Relaxed structures: Fm-3m YN(100) on Pca21 ZrO2(110)

6 cells of YN(100) on 2 of ZrO2(110), with [001] along [001]; the film is strained by +4.1% and −0.3% in the plane and −0.6% along its normal. The learned potential PET-MAD placed the film on the substrate, for up to three pairs of terminations. DFT then relaxed up to 6 Å on each side of the interface, with the rest of the substrate held and the rest of the film rigid, and the same atoms of each slab alone.

The interface (60 N, 80 O, 60 Y and 40 Zr atoms), relaxed in r2SCAN+rVV10:
240
Lattice="5.0854 0 0 0 14.6202 0 0 0 56" pbc="T T F"
O 3.441 0.464 7.601
O 1.215 3.359 7.569
O 3.441 7.774 7.601
O 1.215 10.669 7.569
O 3.852 3.262 7.776
O 3.852 10.572 7.776
Zr 5.019 1.582 8.05
Zr 0.037 4.946 8.017
Zr 5.019 8.892 8.05
Zr 0.037 12.256 8.017
O 0.856 6.869 8.111
O 0.856 14.179 8.111
O 3.312 5.369 8.931
O 3.312 12.679 8.931
Zr 2.553 3.383 9.354
Zr 2.57 7.21 9.366
Zr 2.553 10.693 9.354
Zr 2.57 14.52 9.366
O 1.28 1.692 9.678
O 1.28 9.002 9.678
O 3.845 1.618 9.799
O 0.772 4.556 9.791
O 3.845 8.928 9.799
O 0.772 11.866 9.791
O 3.262 3.972 11.22
O 1.264 6.861 11.171
O 3.262 11.282 11.22
O 1.264 14.171 11.171
O 3.811 6.755 11.335
O 3.811 14.065 11.335
Zr 0.03 1.262 11.486
Zr 0.03 8.573 11.486
Zr 5.068 5.088 11.63
Zr 5.068 12.398 11.63
O 0.712 3.098 12.086
O 0.712 10.408 12.086
O 3.252 1.59 12.537
O 3.252 8.9 12.537
Zr 2.551 6.93 13.049
Zr 2.551 14.24 13.049
Zr 2.551 3.395 13.174
Zr 2.551 10.706 13.174
O 1.272 5.247 13.301
O 1.272 12.557 13.301
O 0.709 0.696 13.396
O 3.814 5.114 13.428
O 0.709 8.007 13.396
O 3.814 12.424 13.428
O 1.272 3.077 14.846
O 1.272 10.387 14.846
O 3.252 0.184 14.879
O 3.252 7.495 14.879
O 3.814 2.944 14.974
O 3.814 10.254 14.974
Zr 0.008 4.796 15.1
Zr 0.008 12.106 15.1
Zr 0.008 1.261 15.225
Zr 0.008 8.571 15.225
O 0.709 6.601 15.737
O 0.709 13.911 15.737
O 3.252 5.098 16.189
O 3.252 12.409 16.189
Zr 2.551 3.129 16.701
Zr 2.551 10.439 16.701
Zr 2.551 6.904 16.826
Zr 2.551 14.214 16.826
O 1.272 1.446 16.953
O 0.709 4.205 17.048
O 1.272 8.756 16.953
O 0.709 11.515 17.048
O 3.814 1.312 17.081
O 3.814 8.623 17.081
O 3.252 3.693 18.531
O 1.272 6.585 18.498
O 3.252 11.003 18.531
O 1.272 13.895 18.498
O 3.814 6.452 18.626
O 3.814 13.762 18.626
Zr 0.008 0.994 18.752
Zr 0.008 8.304 18.752
Zr 0.008 4.769 18.877
Zr 0.008 12.079 18.877
O 0.709 2.799 19.389
O 0.709 10.109 19.389
O 3.256 1.262 19.83
O 3.294 8.633 19.919
Zr 2.523 6.663 20.294
Zr 2.572 3.085 20.389
Zr 2.572 13.883 20.38
O 1.297 4.931 20.53
Zr 2.495 10.451 20.55
O 1.296 12.294 20.556
O 3.81 4.829 20.692
O 0.733 7.782 20.667
O 0.748 0.392 20.772
O 3.826 12.085 20.891
O 3.835 2.637 22.11
O 1.28 2.801 22.11
O 3.211 7.089 22.137
O 1.171 10.156 22.158
Zr 0.015 4.476 22.308
O 3.326 14.426 22.283
Zr 4.994 8.281 22.5
O 3.699 9.944 22.496
Zr 5.082 0.936 22.576
O 0.657 6.32 22.697
Zr 5 11.717 22.842
O 0.69 13.56 23.374
O 3.534 4.749 23.573
Zr 2.52 2.922 23.74
Zr 2.301 6.406 23.842
O 1.302 1.219 24.128
O 1.203 8.281 24.052
Zr 2.494 9.848 24.22
O 3.213 12.099 24.165
Zr 2.59 14.198 24.236
O 1.111 4.384 24.257
O 3.782 1.402 24.423
O 3.619 7.89 24.504
O 0.617 10.753 24.523
N 2.824 9.757 26.435
N 2.778 14.383 26.417
Y 0.486 4.707 26.542
Y 0.379 9.646 26.535
N 3.055 4.735 26.688
Y 3.012 7.207 26.745
Y 3.035 12.079 26.683
Y 0.392 14.541 26.684
Y 2.97 2.301 26.789
N 0.675 7.124 26.788
N 0.604 2.34 26.87
N 0.247 12.219 26.875
N 0.395 9.638 29.023
N 3.021 2.284 29.067
Y 0.436 2.35 29.099
N 0.456 4.766 29.119
Y 2.994 4.773 29.076
Y 0.451 7.186 29.052
N 3.04 7.241 29.066
Y 2.972 9.652 29.098
Y 0.436 12.06 29.07
N 2.939 12.074 29.095
N 0.406 14.529 29.065
Y 2.969 14.481 29.14
N 0.441 2.329 31.506
Y 2.984 2.329 31.506
Y 0.441 4.765 31.506
N 2.984 4.765 31.506
N 0.441 7.202 31.506
Y 2.984 7.202 31.506
Y 0.441 9.639 31.506
N 2.984 9.639 31.506
N 0.441 12.075 31.506
Y 2.984 12.075 31.506
Y 0.441 14.512 31.506
N 2.984 14.512 31.506
Y 0.441 2.329 33.935
N 2.984 2.329 33.935
N 0.441 4.765 33.935
Y 2.984 4.765 33.935
Y 0.441 7.202 33.935
N 2.984 7.202 33.935
N 0.441 9.639 33.935
Y 2.984 9.639 33.935
Y 0.441 12.075 33.935
N 2.984 12.075 33.935
N 0.441 14.512 33.935
Y 2.984 14.512 33.935
N 0.441 2.329 36.365
Y 2.984 2.329 36.365
Y 0.441 4.765 36.365
N 2.984 4.765 36.365
N 0.441 7.202 36.365
Y 2.984 7.202 36.365
Y 0.441 9.639 36.365
N 2.984 9.639 36.365
N 0.441 12.075 36.365
Y 2.984 12.075 36.365
Y 0.441 14.512 36.365
N 2.984 14.512 36.365
Y 0.441 2.329 38.794
N 2.984 2.329 38.794
N 0.441 4.765 38.794
Y 2.984 4.765 38.794
Y 0.441 7.202 38.794
N 2.984 7.202 38.794
N 0.441 9.639 38.794
Y 2.984 9.639 38.794
Y 0.441 12.075 38.794
N 2.984 12.075 38.794
N 0.441 14.512 38.794
Y 2.984 14.512 38.794
N 0.441 2.329 41.224
Y 2.984 2.329 41.224
Y 0.441 4.765 41.224
N 2.984 4.765 41.224
N 0.441 7.202 41.224
Y 2.984 7.202 41.224
Y 0.441 9.639 41.224
N 2.984 9.639 41.224
N 0.441 12.075 41.224
Y 2.984 12.075 41.224
Y 0.441 14.512 41.224
N 2.984 14.512 41.224
Y 0.441 2.329 43.653
N 2.984 2.329 43.653
N 0.441 4.765 43.653
Y 2.984 4.765 43.653
Y 0.441 7.202 43.653
N 2.984 7.202 43.653
N 0.441 9.639 43.653
Y 2.984 9.639 43.653
Y 0.441 12.075 43.653
N 2.984 12.075 43.653
N 0.441 14.512 43.653
Y 2.984 14.512 43.653
N 0.433 2.328 46.105
Y 2.99 2.327 46.088
Y 0.447 4.764 46.088
N 2.976 4.765 46.105
N 0.433 7.202 46.105
Y 2.99 7.2 46.088
Y 0.447 9.637 46.088
N 2.976 9.639 46.105
N 0.433 12.075 46.105
Y 2.99 12.074 46.088
Y 0.447 14.511 46.088
N 2.976 14.512 46.105
Y 0.441 2.324 48.442
N 2.978 2.325 48.413
N 0.435 4.762 48.413
Y 2.984 4.761 48.442
Y 0.441 7.198 48.442
N 2.978 7.199 48.413
N 0.435 9.636 48.413
Y 2.984 9.634 48.442
Y 0.441 12.071 48.442
N 2.978 12.072 48.413
N 0.435 14.509 48.413
Y 2.984 14.508 48.442

The strained slab of Fm-3m YN(100) alone (60 N and 60 Y atoms), relaxed in r2SCAN+rVV10:
120
Lattice="5.0854 0 0 0 14.6202 0 0 0 35.84" pbc="T T F"
N 0.403 2.332 7.105
Y 2.998 2.333 7.065
Y 0.454 4.77 7.065
N 2.948 4.769 7.105
N 0.403 7.205 7.106
Y 2.999 7.207 7.065
Y 0.457 9.643 7.065
N 2.944 9.642 7.106
N 0.4 12.079 7.106
Y 3.001 12.081 7.065
Y 0.456 14.517 7.065
N 2.945 14.516 7.106
Y 0.441 2.334 9.423
N 2.98 2.332 9.404
N 0.438 4.77 9.404
Y 2.983 4.771 9.423
Y 0.439 7.207 9.423
N 2.983 7.206 9.404
N 0.439 9.643 9.404
Y 2.983 9.644 9.423
Y 0.441 12.081 9.423
N 2.981 12.079 9.404
N 0.438 14.516 9.404
Y 2.984 14.518 9.423
N 0.438 2.334 11.848
Y 2.981 2.334 11.848
Y 0.438 4.77 11.848
N 2.981 4.77 11.848
N 0.438 7.207 11.848
Y 2.981 7.207 11.848
Y 0.438 9.644 11.848
N 2.981 9.644 11.848
N 0.438 12.081 11.848
Y 2.981 12.081 11.848
Y 0.438 14.517 11.848
N 2.981 14.517 11.848
Y 0.438 2.334 14.278
N 2.981 2.334 14.278
N 0.438 4.77 14.278
Y 2.981 4.77 14.278
Y 0.438 7.207 14.278
N 2.981 7.207 14.278
N 0.438 9.644 14.278
Y 2.981 9.644 14.278
Y 0.438 12.081 14.278
N 2.981 12.081 14.278
N 0.438 14.517 14.278
Y 2.981 14.517 14.278
N 0.438 2.334 16.707
Y 2.981 2.334 16.707
Y 0.438 4.77 16.707
N 2.981 4.77 16.707
N 0.438 7.207 16.707
Y 2.981 7.207 16.707
Y 0.438 9.644 16.707
N 2.981 9.644 16.707
N 0.438 12.081 16.707
Y 2.981 12.081 16.707
Y 0.438 14.517 16.707
N 2.981 14.517 16.707
Y 0.438 2.334 19.137
N 2.981 2.334 19.137
N 0.438 4.77 19.137
Y 2.981 4.77 19.137
Y 0.438 7.207 19.137
N 2.981 7.207 19.137
N 0.438 9.644 19.137
Y 2.981 9.644 19.137
Y 0.438 12.081 19.137
N 2.981 12.081 19.137
N 0.438 14.517 19.137
Y 2.981 14.517 19.137
N 0.438 2.334 21.566
Y 2.981 2.334 21.566
Y 0.438 4.77 21.566
N 2.981 4.77 21.566
N 0.438 7.207 21.566
Y 2.981 7.207 21.566
Y 0.438 9.644 21.566
N 2.981 9.644 21.566
N 0.438 12.081 21.566
Y 2.981 12.081 21.566
Y 0.438 14.517 21.566
N 2.981 14.517 21.566
Y 0.438 2.334 23.995
N 2.981 2.334 23.995
N 0.438 4.77 23.995
Y 2.981 4.77 23.995
Y 0.438 7.207 23.995
N 2.981 7.207 23.995
N 0.438 9.644 23.995
Y 2.981 9.644 23.995
Y 0.438 12.081 23.995
N 2.981 12.081 23.995
N 0.438 14.517 23.995
Y 2.981 14.517 23.995
N 0.43 2.334 26.447
Y 2.987 2.332 26.43
Y 0.444 4.769 26.43
N 2.973 4.77 26.447
N 0.43 7.207 26.447
Y 2.987 7.205 26.43
Y 0.444 9.642 26.43
N 2.973 9.644 26.447
N 0.43 12.08 26.447
Y 2.987 12.079 26.43
Y 0.444 14.516 26.43
N 2.973 14.517 26.447
Y 0.438 2.329 28.784
N 2.975 2.33 28.755
N 0.432 4.767 28.755
Y 2.981 4.766 28.784
Y 0.438 7.203 28.784
N 2.975 7.204 28.755
N 0.432 9.641 28.755
Y 2.981 9.64 28.784
Y 0.438 12.076 28.784
N 2.975 12.077 28.755
N 0.432 14.514 28.755
Y 2.981 14.513 28.784

The interface (60 N, 80 O, 60 Y and 40 Zr atoms), relaxed in r2SCAN+rVV10:
240
Lattice="5.0854 0 0 0 14.6202 0 0 0 56" pbc="T T F"
O 2.822 5.507 7.179
O 2.822 12.817 7.179
Zr 2.353 3.627 7.946
Zr 2.353 10.938 7.946
O 3.853 1.582 8.049
O 3.853 8.893 8.049
O 1.371 1.667 8.067
Zr 2.623 7.285 8.111
O 1.371 8.977 8.067
Zr 2.623 14.595 8.111
O 0.573 4.38 8.21
O 0.573 11.69 8.21
O 3.165 4.057 9.65
O 1.244 6.842 9.567
O 3.165 11.367 9.65
O 1.244 14.152 9.567
Zr 0.017 1.344 9.685
O 3.82 6.774 9.743
Zr 0.017 8.654 9.685
O 3.82 14.084 9.743
Zr 0.008 5.056 10.005
Zr 0.008 12.366 10.005
O 0.665 3.089 10.529
O 0.665 10.399 10.529
O 3.212 1.618 10.894
O 3.212 8.928 10.894
Zr 2.52 6.98 11.482
Zr 2.52 14.29 11.482
Zr 2.534 3.383 11.611
Zr 2.534 10.694 11.611
O 1.275 5.254 11.719
O 1.275 12.564 11.719
O 0.701 0.701 11.789
O 3.812 5.104 11.834
O 0.701 8.011 11.789
O 3.812 12.414 11.834
O 3.252 0.184 13.283
O 1.272 3.077 13.251
O 3.252 7.495 13.283
O 1.272 10.387 13.251
O 3.814 2.944 13.378
O 3.814 10.254 13.378
Zr 0.008 4.796 13.505
Zr 0.008 12.106 13.505
Zr 0.008 1.261 13.63
Zr 0.008 8.571 13.63
O 0.709 6.601 14.142
O 0.709 13.911 14.142
O 3.252 5.098 14.594
O 3.252 12.409 14.594
Zr 2.551 3.129 15.106
Zr 2.551 10.439 15.106
Zr 2.551 6.904 15.231
Zr 2.551 14.214 15.231
O 1.272 1.446 15.358
O 1.272 8.756 15.358
O 3.814 1.312 15.485
O 0.709 4.205 15.453
O 3.814 8.623 15.485
O 0.709 11.515 15.453
O 3.252 3.693 16.935
O 1.272 6.585 16.903
O 3.252 11.003 16.935
O 1.272 13.895 16.903
O 3.814 6.452 17.03
O 3.814 13.762 17.03
Zr 0.008 0.994 17.157
Zr 0.008 8.304 17.157
Zr 0.008 4.769 17.282
Zr 0.008 12.079 17.282
O 0.709 2.799 17.794
O 0.709 10.109 17.794
O 3.252 1.297 18.246
O 3.252 8.607 18.246
Zr 2.551 6.637 18.758
Zr 2.551 13.947 18.758
Zr 2.551 3.102 18.883
Zr 2.551 10.412 18.883
O 1.272 4.954 19.01
O 1.272 12.264 19.01
O 0.709 0.403 19.105
O 3.814 4.821 19.137
O 0.709 7.713 19.105
O 3.814 12.131 19.137
O 1.29 10.07 20.458
O 1.223 2.855 20.593
O 3.246 7.138 20.614
O 3.265 14.449 20.583
O 3.743 2.703 20.741
O 3.852 9.964 20.702
Zr 0.078 11.776 20.721
Zr 5.046 1.01 20.887
Zr 5.024 4.552 20.895
Zr 5.059 8.195 20.913
O 0.714 13.632 21.367
O 0.77 6.278 21.563
O 3.261 4.871 22.164
O 3.583 12.091 22.172
Zr 2.625 10.055 22.398
Zr 2.453 2.926 22.521
O 1.251 8.544 22.52
Zr 2.493 13.876 22.524
O 1.232 1.112 22.581
O 1.021 11.347 22.55
O 3.714 1.043 22.77
Zr 2.459 6.739 22.814
O 3.879 8.156 22.799
O 0.644 3.854 22.856
Zr 4.873 11.846 24.044
O 3.595 10.241 24.123
O 1.197 13.494 24.119
Zr 5.053 0.438 24.187
O 3.646 13.55 24.356
O 2.93 3.506 24.507
Zr 0.07 8.491 24.618
Zr 4.81 4.097 24.733
O 4.714 6.143 24.733
O 1.947 7.666 24.715
O 0.408 2.075 25.082
O 0.821 10.438 25.054
N 4.878 8.558 26.75
N 4.97 3.932 26.911
Y 2.517 8.626 26.873
Y 2.564 13.525 26.895
Y 2.47 3.78 27.032
N 0.052 13.575 27.003
Y 5.071 6.237 27.081
Y 5.05 11.074 27.133
N 2.689 1.307 27.198
Y 5.014 1.357 27.195
N 2.399 6.142 27.226
N 2.759 11.134 27.204
N 2.498 3.767 29.439
Y 2.515 6.235 29.449
N 2.458 8.651 29.404
Y 2.52 11.093 29.436
Y 2.506 1.322 29.465
N 0.013 1.378 29.496
Y 5.047 3.805 29.505
N 5.023 6.241 29.486
Y 5.072 8.643 29.506
N 0.029 11.056 29.459
N 2.522 13.525 29.465
Y 5.078 13.518 29.462
N 2.521 1.344 31.887
Y 5.063 1.344 31.887
Y 2.521 3.78 31.887
N 5.063 3.78 31.887
N 2.521 6.217 31.887
Y 5.063 6.217 31.887
Y 2.521 8.654 31.887
N 5.063 8.654 31.887
N 2.521 11.09 31.887
Y 5.063 11.09 31.887
Y 2.521 13.527 31.887
N 5.063 13.527 31.887
Y 2.521 1.344 34.317
N 5.063 1.344 34.317
N 2.521 3.78 34.317
Y 5.063 3.78 34.317
Y 2.521 6.217 34.317
N 5.063 6.217 34.317
N 2.521 8.654 34.317
Y 5.063 8.654 34.317
Y 2.521 11.09 34.317
N 5.063 11.09 34.317
N 2.521 13.527 34.317
Y 5.063 13.527 34.317
N 2.521 1.344 36.746
Y 5.063 1.344 36.746
Y 2.521 3.78 36.746
N 5.063 3.78 36.746
N 2.521 6.217 36.746
Y 5.063 6.217 36.746
Y 2.521 8.654 36.746
N 5.063 8.654 36.746
N 2.521 11.09 36.746
Y 5.063 11.09 36.746
Y 2.521 13.527 36.746
N 5.063 13.527 36.746
Y 2.521 1.344 39.175
N 5.063 1.344 39.175
N 2.521 3.78 39.175
Y 5.063 3.78 39.175
Y 2.521 6.217 39.175
N 5.063 6.217 39.175
N 2.521 8.654 39.175
Y 5.063 8.654 39.175
Y 2.521 11.09 39.175
N 5.063 11.09 39.175
N 2.521 13.527 39.175
Y 5.063 13.527 39.175
N 2.521 1.344 41.605
Y 5.063 1.344 41.605
Y 2.521 3.78 41.605
N 5.063 3.78 41.605
N 2.521 6.217 41.605
Y 5.063 6.217 41.605
Y 2.521 8.654 41.605
N 5.063 8.654 41.605
N 2.521 11.09 41.605
Y 5.063 11.09 41.605
Y 2.521 13.527 41.605
N 5.063 13.527 41.605
Y 2.521 1.344 44.034
N 5.063 1.344 44.034
N 2.521 3.78 44.034
Y 5.063 3.78 44.034
Y 2.521 6.217 44.034
N 5.063 6.217 44.034
N 2.521 8.654 44.034
Y 5.063 8.654 44.034
Y 2.521 11.09 44.034
N 5.063 11.09 44.034
N 2.521 13.527 44.034
Y 5.063 13.527 44.034
N 2.513 1.343 46.486
Y 5.07 1.342 46.469
Y 2.527 3.779 46.469
N 5.055 3.78 46.486
N 2.513 6.217 46.486
Y 5.07 6.215 46.469
Y 2.527 8.652 46.469
N 5.055 8.653 46.486
N 2.513 11.09 46.486
Y 5.07 11.089 46.469
Y 2.527 13.525 46.469
N 5.055 13.527 46.486
Y 2.521 1.339 48.823
N 5.058 1.34 48.794
N 2.515 3.777 48.794
Y 5.064 3.776 48.823
Y 2.521 6.213 48.823
N 5.058 6.214 48.794
Y 5.064 8.649 48.823
N 2.515 8.65 48.794
Y 2.521 11.086 48.823
N 5.058 11.087 48.794
N 2.515 13.524 48.794
Y 5.064 13.523 48.823
